Relaxed structures: MgS0.6875Se0.1875Te0.125/Hg0.5625Zn0.4375Se on InP(001)

Each layer is strained to the substrate's lattice, and an alloy is one quasirandom cell.

Bulk MgS0.6875Se0.1875Te0.125, strained in its (001) plane (16 Mg, 11 S, 3 Se and 2 Te atoms), relaxed in r2SCAN+rVV10:
32
Lattice="8.3226 0 0 0 8.3226 0 0 0 11.3184" pbc="T T T"
Mg 0.001 4.146 0.542
Mg 4.164 4.171 0.595
Mg 0.002 0.018 0.713
Mg 4.151 8.32 0.765
S 2.049 0.028 2.048
S 6.269 0.038 2.067
Se 2.055 4.113 2.067
Se 6.272 4.132 2.068
Mg 1.91 6.316 3.375
Mg 6.414 6.315 3.422
Mg 2.071 1.973 3.536
Mg 6.248 2.017 3.563
S 0.018 2.005 4.917
S 4.143 1.995 4.901
S 0.023 6.312 4.928
Te 4.143 6.307 4.921
Mg 0.12 4.153 6.147
Mg 4.046 3.974 6.311
Mg 0.006 0.008 6.415
Mg 4.161 0.168 6.559
S 2.052 0.042 7.84
S 6.274 0.028 7.837
Te 6.287 4.137 7.833
Se 2.039 4.146 7.858
Mg 2.083 6.338 9.248
Mg 2.066 2.016 9.301
Mg 6.241 6.415 9.337
Mg 6.245 1.91 9.39
S 0.017 2.017 10.644
S 0.022 6.306 10.639
S 4.142 6.309 10.646
S 4.138 2.021 10.663

A superlattice of the two layers (13 Hg, 24 Mg, 16 S, 29 Se, 3 Te and 11 Zn atoms), relaxed in r2SCAN:
96
Lattice="8.3226 0 0 0 8.3226 0 0 0 34.9637" pbc="T T T"
Mg 8.295 0.029 0.64
Mg 8.305 4.146 0.603
Mg 4.179 4.183 0.709
Mg 4.187 8.303 0.783
S 2.029 0.043 2.008
S 6.296 0.03 2.093
Se 2.038 4.122 2.115
Se 6.287 4.142 2.162
Mg 1.9 6.352 3.386
Mg 2.065 1.964 3.547
Mg 6.423 6.334 3.472
Mg 6.262 1.994 3.6
S 0.027 2.013 4.945
S 4.139 2.002 4.917
Te 4.131 6.324 4.931
S 0.033 6.327 4.959
Mg 0.112 4.165 6.171
Mg 4.044 3.989 6.322
Mg 0.01 0.021 6.428
Mg 4.162 0.176 6.574
S 2.05 0.04 7.841
S 6.278 0.039 7.844
Se 2.036 4.152 7.87
Te 6.281 4.16 7.858
Mg 2.055 2.009 9.289
Mg 2.076 6.346 9.256
Mg 6.262 1.916 9.397
Mg 6.249 6.444 9.366
S 4.13 2.013 10.633
S 4.133 6.332 10.642
S 0.029 2.016 10.66
S 0.031 6.346 10.67
Mg 0.009 4.162 11.848
Mg 4.151 4.169 11.857
Mg 0.036 0.048 12.098
Mg 4.129 0.017 12.08
Se 2.071 4.13 13.35
Se 6.25 4.123 13.314
S 6.239 0.062 13.379
S 2.088 0.055 13.456
Mg 6.386 6.301 14.646
Mg 1.951 6.289 14.718
Mg 6.214 2.05 14.86
Mg 2.101 2.062 14.899
S 8.307 2.015 16.141
S 8.303 6.247 16.119
S 4.171 2.171 16.282
Te 4.199 6.136 16.26
Hg 8.286 4.114 17.618
Hg 8.278 8.262 17.706
Hg 4.182 0.078 17.814
Zn 4.189 3.992 17.754
Se 2.16 4.215 19.13
Se 6.161 4.108 19.236
Se 2.032 8.237 19.367
Se 6.275 0.022 19.465
Zn 2.098 6.153 20.638
Zn 6.223 6.161 20.64
Zn 6.263 2.147 20.728
Hg 2.041 2.154 20.812
Se 4.163 6.085 22.004
Se 8.316 6.062 21.985
Se 4.305 2.175 22.199
Se 8.16 2.163 22.256
Zn 4.194 4.187 23.582
Zn 8.282 4.197 23.598
Hg 4.177 8.213 23.574
Hg 8.236 8.162 23.607
Se 2.086 4.219 24.864
Se 6.23 4.319 25.004
Se 2.068 0.037 25.151
Se 6.193 8.2 25.308
Hg 6.269 2.209 26.615
Hg 2.15 2.257 26.637
Zn 6.219 6.164 26.643
Hg 2.12 6.217 26.688
Se 8.189 6.126 28.08
Se 0.032 2.057 28.235
Se 4.305 6.06 28.189
Se 4.194 2.233 28.335
Hg 8.218 8.181 29.737
Hg 4.193 8.263 29.665
Zn 4.197 4.195 29.804
Hg 8.247 4.122 29.874
Se 2.204 4.33 31.234
Se 2.074 8.176 31.272
Se 6.088 4.185 31.395
Se 6.197 8.322 31.442
Hg 2.157 2.095 32.67
Zn 6.203 2.1 32.743
Zn 2.11 6.257 32.772
Zn 6.211 6.254 32.783
Se 8.221 2.088 34.11
Se 0.001 6.245 34.098
Se 4.155 6.261 34.18
Se 4.288 2.066 34.266
